Relaxed structures: I4/mmm NbGa3(001) on C2/c Bi2Ti4O11(100)

4 cells of NbGa3(001) on 1 of Bi2Ti4O11(100), with [100] along [010]; the film is strained by +0.6% and −1.2% in the plane and +0.2% along its normal. The learned potential PET-MAD placed the film on the substrate, for up to three pairs of terminations. DFT then relaxed up to 6 Å on each side of the interface, with the rest of the substrate held and the rest of the film rigid, and the same atoms of each slab alone.

The strained slab of I4/mmm NbGa3(001) alone (36 Ga and 12 Nb atoms), relaxed in r2SCAN+rVV10:
48
Lattice="3.8013 0 0 0 14.9409 0 0 0 25.6" pbc="T T F"
Ga 1.854 1.301 7.062
Ga 1.854 5.036 7.07
Ga 1.854 8.771 7.062
Ga 1.854 12.507 7.07
Nb 3.754 3.168 7.537
Nb 3.754 6.904 7.537
Nb 3.754 10.639 7.537
Nb 3.754 14.375 7.537
Ga 3.754 1.302 9.592
Ga 1.853 3.169 9.573
Ga 3.754 5.037 9.592
Ga 1.853 6.905 9.573
Ga 3.754 8.772 9.592
Ga 1.853 10.64 9.572
Ga 3.754 12.507 9.591
Ga 1.853 14.375 9.573
Ga 3.754 3.169 11.74
Ga 3.754 6.904 11.74
Ga 3.754 10.639 11.74
Ga 3.754 14.374 11.74
Nb 1.853 1.301 11.847
Nb 1.853 5.036 11.848
Nb 1.853 8.771 11.847
Nb 1.853 12.507 11.848
Ga 3.752 1.301 14.009
Ga 1.852 3.171 14.017
Ga 3.752 5.036 14.009
Ga 1.852 6.906 14.017
Ga 3.752 8.771 14.009
Ga 1.852 10.641 14.017
Ga 3.752 12.507 14.009
Ga 1.852 14.376 14.017
Nb 3.755 3.168 16.112
Nb 3.755 6.903 16.112
Nb 3.755 10.638 16.112
Nb 3.755 14.373 16.112
Ga 1.855 1.3 16.301
Ga 1.855 5.035 16.301
Ga 1.855 8.77 16.301
Ga 1.855 12.505 16.301
Ga 3.754 1.303 18.334
Ga 3.754 5.038 18.334
Ga 3.754 8.773 18.334
Ga 3.754 12.509 18.334
Ga 1.85 3.171 18.591
Ga 1.85 6.906 18.591
Ga 1.85 10.641 18.591
Ga 1.85 14.376 18.591

The interface (12 Bi, 36 Ga, 12 Nb, 66 O and 24 Ti atoms), relaxed in r2SCAN+rVV10:
150
Lattice="3.8013 0 0 0 14.9409 0 0 0 50.4" pbc="T T F"
O 0.897 12.089 6.56
Bi 2.529 13.514 6.673
O 0.992 0.028 7.351
O 2.89 9.566 7.78
Bi 0.699 11.033 8.371
O 2.816 12.539 8.539
O 0.941 7.75 8.961
Ti 2.821 8.238 9.041
Ti 0.943 0.494 9.114
O 2.855 0.276 9.27
O 2.841 6.326 9.866
O 0.959 2.046 10.129
O 0.952 13.799 10.105
Ti 0.947 6.221 10.384
Ti 2.845 13.602 10.438
O 2.845 9.29 10.463
O 0.912 4.558 11.142
O 2.929 11.907 11.166
Ti 0.952 2.815 11.741
O 0.939 7.163 11.88
Ti 2.844 10.309 11.998
O 2.853 14.481 11.999
O 2.848 2.563 12.176
O 0.956 10.121 12.34
O 0.937 1.188 13.179
O 2.864 8.659 13.179
Ti 2.821 0.916 13.288
Ti 0.98 8.387 13.288
Bi 3.107 5.431 13.743
Bi 0.695 12.902 13.743
O 0.98 3.974 13.832
O 2.821 11.444 13.832
O 0.902 6.822 14.513
O 2.899 14.292 14.513
O 2.803 1.829 15.083
O 0.998 9.3 15.083
O 2.881 4.677 15.764
O 0.921 12.148 15.764
Bi 1.206 3.22 15.853
Bi 2.595 10.691 15.853
Ti 2.881 0.265 16.308
Ti 0.92 7.735 16.308
O 2.838 7.463 16.417
O 0.963 14.934 16.417
O 0.942 5.995 17.287
O 2.859 13.466 17.287
O 2.848 1.547 17.666
Ti 2.851 5.801 17.652
O 0.953 9.018 17.666
Ti 0.95 13.271 17.652
O 2.763 4.129 18.443
O 1.038 11.599 18.443
Ti 2.851 2.457 19.234
O 2.848 6.71 19.219
Ti 0.95 9.927 19.234
O 0.953 14.181 19.219
O 0.942 2.263 19.598
O 2.859 9.733 19.598
O 2.838 0.794 20.468
O 0.963 8.265 20.468
Ti 0.92 0.523 20.577
Ti 2.881 7.993 20.577
Bi 1.206 5.038 21.032
Bi 2.595 12.508 21.032
O 2.881 3.58 21.122
O 0.921 11.051 21.122
O 2.803 6.428 21.802
O 0.998 13.899 21.802
O 0.902 1.436 22.372
O 2.899 8.906 22.372
Bi 3.107 2.826 23.142
O 0.98 4.284 23.053
Bi 0.695 10.297 23.142
O 2.821 11.754 23.053
Ti 2.821 7.341 23.597
Ti 0.98 14.812 23.597
O 0.936 7.095 23.683
O 2.855 14.523 23.765
O 2.838 5.63 24.568
O 0.949 13.078 24.624
O 0.944 1.192 24.923
Ti 0.946 5.437 24.909
O 2.851 8.529 25.029
Ti 2.842 12.831 25.026
O 0.855 3.781 25.608
O 2.883 11.111 25.687
Ti 0.964 2.171 26.465
O 0.934 6.354 26.513
Ti 2.848 9.476 26.517
O 2.849 13.611 26.663
O 2.853 1.897 26.792
O 0.949 9.378 27.031
Ti 2.853 0.173 27.654
O 0.957 0.518 27.662
Ti 0.97 7.493 27.895
O 2.846 7.981 27.936
O 0.964 3.273 28.288
Bi 3.192 4.69 28.73
O 0.88 6.26 29.24
O 2.878 0.393 29.492
Bi 0.893 1.665 29.994
O 3.137 3.506 30.549
Ga 1.181 9.376 32.321
Ga 3.092 3.9 32.421
Ga 3.08 11.282 32.449
Ga 3.087 7.509 32.487
Ga 1.192 5.793 32.612
Ga 1.182 13.129 32.575
Ga 3.091 0.028 32.662
Ga 1.207 1.816 32.787
Nb 1.19 3.809 34.595
Ga 3.083 9.398 34.551
Nb 1.182 11.241 34.728
Ga 3.087 13.084 34.691
Nb 1.192 0.013 34.826
Ga 3.094 1.906 34.848
Ga 3.088 5.706 34.789
Nb 1.185 7.555 34.763
Ga 3.088 3.799 36.939
Ga 3.087 7.56 36.945
Ga 1.186 9.398 36.929
Ga 3.086 11.237 36.937
Ga 3.088 0.012 36.98
Ga 1.188 1.908 36.976
Ga 1.187 5.676 36.953
Ga 1.186 13.09 36.962
Nb 3.087 1.916 39.088
Nb 3.087 5.651 39.088
Nb 3.087 9.386 39.088
Nb 3.087 13.122 39.088
Ga 1.188 0.048 39.225
Ga 1.188 3.783 39.225
Ga 1.188 7.518 39.225
Ga 1.188 11.254 39.225
Ga 3.089 0.049 41.346
Ga 1.189 1.916 41.341
Ga 3.089 3.784 41.346
Ga 1.189 5.651 41.341
Ga 3.089 7.52 41.346
Ga 1.189 9.386 41.341
Ga 3.089 11.255 41.346
Ga 1.189 13.122 41.341
Nb 1.189 0.047 43.381
Nb 1.189 3.783 43.381
Nb 1.189 7.518 43.381
Nb 1.189 11.253 43.381
Ga 3.095 1.91 43.843
Ga 3.095 5.645 43.843
Ga 3.095 9.381 43.843
Ga 3.095 13.116 43.843

The strained slab of I4/mmm NbGa3(001) alone (36 Ga and 12 Nb atoms), relaxed in r2SCAN+rVV10:
48
Lattice="3.8013 0 0 0 14.9409 0 0 0 25.6" pbc="T T F"
Ga 3.065 0.058 7.195
Ga 1.164 1.925 7.186
Ga 3.065 3.793 7.196
Ga 1.164 5.661 7.188
Ga 3.065 7.528 7.195
Ga 1.164 9.396 7.187
Ga 3.065 11.264 7.196
Ga 1.164 13.131 7.188
Ga 3.065 1.925 9.35
Nb 1.165 0.057 9.437
Nb 1.165 3.792 9.437
Ga 3.065 5.66 9.351
Nb 1.165 7.528 9.438
Ga 3.065 9.395 9.35
Nb 1.165 11.263 9.437
Ga 3.065 13.131 9.351
Ga 3.065 0.058 11.623
Ga 1.164 1.925 11.625
Ga 3.065 3.792 11.623
Ga 1.164 5.66 11.626
Ga 3.065 7.528 11.623
Ga 1.164 9.396 11.625
Ga 3.065 11.263 11.623
Ga 1.164 13.131 11.626
Nb 3.065 1.925 13.77
Nb 3.065 5.66 13.77
Nb 3.065 9.395 13.77
Nb 3.065 13.13 13.77
Ga 1.166 0.057 13.907
Ga 1.166 3.792 13.907
Ga 1.166 7.527 13.907
Ga 1.166 11.262 13.907
Ga 3.067 0.058 16.028
Ga 1.168 1.925 16.023
Ga 3.067 3.793 16.028
Ga 1.168 5.66 16.023
Ga 3.067 7.528 16.028
Ga 1.168 9.395 16.023
Ga 3.067 11.264 16.028
Ga 1.168 13.13 16.023
Nb 1.167 0.056 18.063
Nb 1.167 3.791 18.063
Nb 1.167 7.527 18.063
Nb 1.167 11.262 18.063
Ga 3.073 1.919 18.526
Ga 3.073 5.654 18.526
Ga 3.073 9.389 18.526
Ga 3.073 13.125 18.526
